Relaxed crystal structures

BaTi4O3N3 (I4/mmm), relaxed in r2SCAN:
{"group": "I4/mmm", "cell": {"a": 4.147, "c": 29.859}, "sites": [["Ti", "2a", 0, 0, 0], ["Ti", "2b", 0, 0, 0.5], ["N", "4c", 0, 0.5, 0], ["Ti", "8g", 0, 0.5, 0.073], ["N", "4e", 0, 0, 0.0726], ["N", "4e", 0, 0, 0.4307], ["O", "8g", 0, 0.5, 0.1413], ["Ti", "4e", 0, 0, 0.1438], ["O", "4e", 0, 0, 0.2074], ["Ba", "4e", 0, 0, 0.2984]]}

BaHfTi5O3N5 (I4/mmm), relaxed in r2SCAN:
{"group": "I4/mmm", "cell": {"a": 4.21, "c": 39.015}, "sites": [["N", "2a", 0, 0, 0], ["N", "2b", 0, 0, 0.5], ["Ti", "4c", 0, 0.5, 0], ["N", "8g", 0, 0.5, 0.0544], ["Ti", "4e", 0, 0, 0.0562], ["Ti", "4e", 0, 0, 0.447], ["Ti", "8g", 0, 0.5, 0.1079], ["N", "4e", 0, 0, 0.1102], ["N", "4e", 0, 0, 0.3929], ["O", "8g", 0, 0.5, 0.1644], ["Hf", "4e", 0, 0, 0.1662], ["O", "4e", 0, 0, 0.2187], ["Ba", "4e", 0, 0, 0.2868]]}

BaScTi5O3N5 (I4/mmm), relaxed in r2SCAN:
{"group": "I4/mmm", "cell": {"a": 4.2, "c": 38.828}, "sites": [["N", "2a", 0, 0, 0], ["N", "2b", 0, 0, 0.5], ["Ti", "4c", 0, 0.5, 0], ["N", "8g", 0, 0.5, 0.0551], ["Ti", "4e", 0, 0, 0.0554], ["Ti", "4e", 0, 0, 0.4454], ["Ti", "8g", 0, 0.5, 0.1113], ["N", "4e", 0, 0, 0.1104], ["N", "4e", 0, 0, 0.3924], ["O", "8g", 0, 0.5, 0.162], ["Sc", "4e", 0, 0, 0.169], ["O", "4e", 0, 0, 0.2199], ["Ba", "4e", 0, 0, 0.2876]]}

RaTi4O3N3 (I4/mmm), relaxed in r2SCAN:
{"group": "I4/mmm", "cell": {"a": 4.158, "c": 30.425}, "sites": [["Ti", "2a", 0, 0, 0], ["Ti", "2b", 0, 0, 0.5], ["N", "4c", 0, 0.5, 0], ["Ti", "8g", 0, 0.5, 0.0717], ["N", "4e", 0, 0, 0.0711], ["N", "4e", 0, 0, 0.4322], ["O", "8g", 0, 0.5, 0.1384], ["Ti", "4e", 0, 0, 0.1409], ["O", "4e", 0, 0, 0.2038], ["Ra", "4e", 0, 0, 0.2991]]}

Ra3Ti2O7 (I4/mmm), no spin, relaxed in r2SCAN:
{"group": "I4/mmm", "cell": {"a": 4.065, "c": 21.958}, "sites": [["Ra", "2b", 0, 0, 0.5], ["Ra", "4e", 0, 0, 0.3176], ["Ti", "4e", 0, 0, 0.0936], ["O", "2a", 0, 0, 0], ["O", "8g", 0, 0.5, 0.0937], ["O", "4e", 0, 0, 0.1809]]}

BaZrTi5O3N5 (I4/mmm), relaxed in r2SCAN:
{"group": "I4/mmm", "cell": {"a": 4.22, "c": 39.045}, "sites": [["N", "2a", 0, 0, 0], ["N", "2b", 0, 0, 0.5], ["Ti", "4c", 0, 0.5, 0], ["N", "8g", 0, 0.5, 0.0544], ["Ti", "4e", 0, 0, 0.0562], ["Ti", "4e", 0, 0, 0.4471], ["Ti", "8g", 0, 0.5, 0.1079], ["N", "4e", 0, 0, 0.1096], ["N", "4e", 0, 0, 0.3931], ["O", "8g", 0, 0.5, 0.1641], ["Zr", "4e", 0, 0, 0.1661], ["O", "4e", 0, 0, 0.2191], ["Ba", "4e", 0, 0, 0.2868]]}

Ba2Ti7O10 (I4/mmm), relaxed in r2SCAN:
{"group": "I4/mmm", "cell": {"a": 4.028, "c": 29.901}, "sites": [["Ti", "2a", 0, 0, 0], ["O", "4c", 0, 0.5, 0], ["Ti", "8g", 0, 0.5, 0.0681], ["O", "4e", 0, 0, 0.43], ["O", "8g", 0, 0.5, 0.1376], ["Ti", "4e", 0, 0, 0.1417], ["O", "4e", 0, 0, 0.2064], ["Ba", "4e", 0, 0, 0.2988]]}

BaHfTi7O3N7 (I4/mmm), relaxed in r2SCAN:
{"group": "I4/mmm", "cell": {"a": 4.213, "c": 47.495}, "sites": [["Ti", "2a", 0, 0, 0], ["Ti", "2b", 0, 0, 0.5], ["N", "4c", 0, 0.5, 0], ["Ti", "8g", 0, 0.5, 0.0443], ["N", "4e", 0, 0, 0.045], ["N", "4e", 0, 0, 0.4554], ["N", "8g", 0, 0.5, 0.0893], ["Ti", "4e", 0, 0, 0.0905], ["Ti", "4e", 0, 0, 0.411], ["Ti", "8g", 0, 0.5, 0.1334], ["N", "4e", 0, 0, 0.135], ["N", "4e", 0, 0, 0.3672], ["O", "8g", 0, 0.5, 0.1798], ["Hf", "4e", 0, 0, 0.1812], ["O", "4e", 0, 0, 0.2243], ["Ba", "4e", 0, 0, 0.2802]]}

RaZrTi5O3N5 (I4/mmm), relaxed in r2SCAN:
{"group": "I4/mmm", "cell": {"a": 4.226, "c": 39.584}, "sites": [["N", "2a", 0, 0, 0], ["N", "2b", 0, 0, 0.5], ["Ti", "4c", 0, 0.5, 0], ["N", "8g", 0, 0.5, 0.0537], ["Ti", "4e", 0, 0, 0.0554], ["Ti", "4e", 0, 0, 0.4476], ["Ti", "8g", 0, 0.5, 0.1066], ["N", "4e", 0, 0, 0.108], ["N", "4e", 0, 0, 0.3946], ["O", "8g", 0, 0.5, 0.1617], ["Zr", "4e", 0, 0, 0.1637], ["O", "4e", 0, 0, 0.2164], ["Ra", "4e", 0, 0, 0.2874]]}
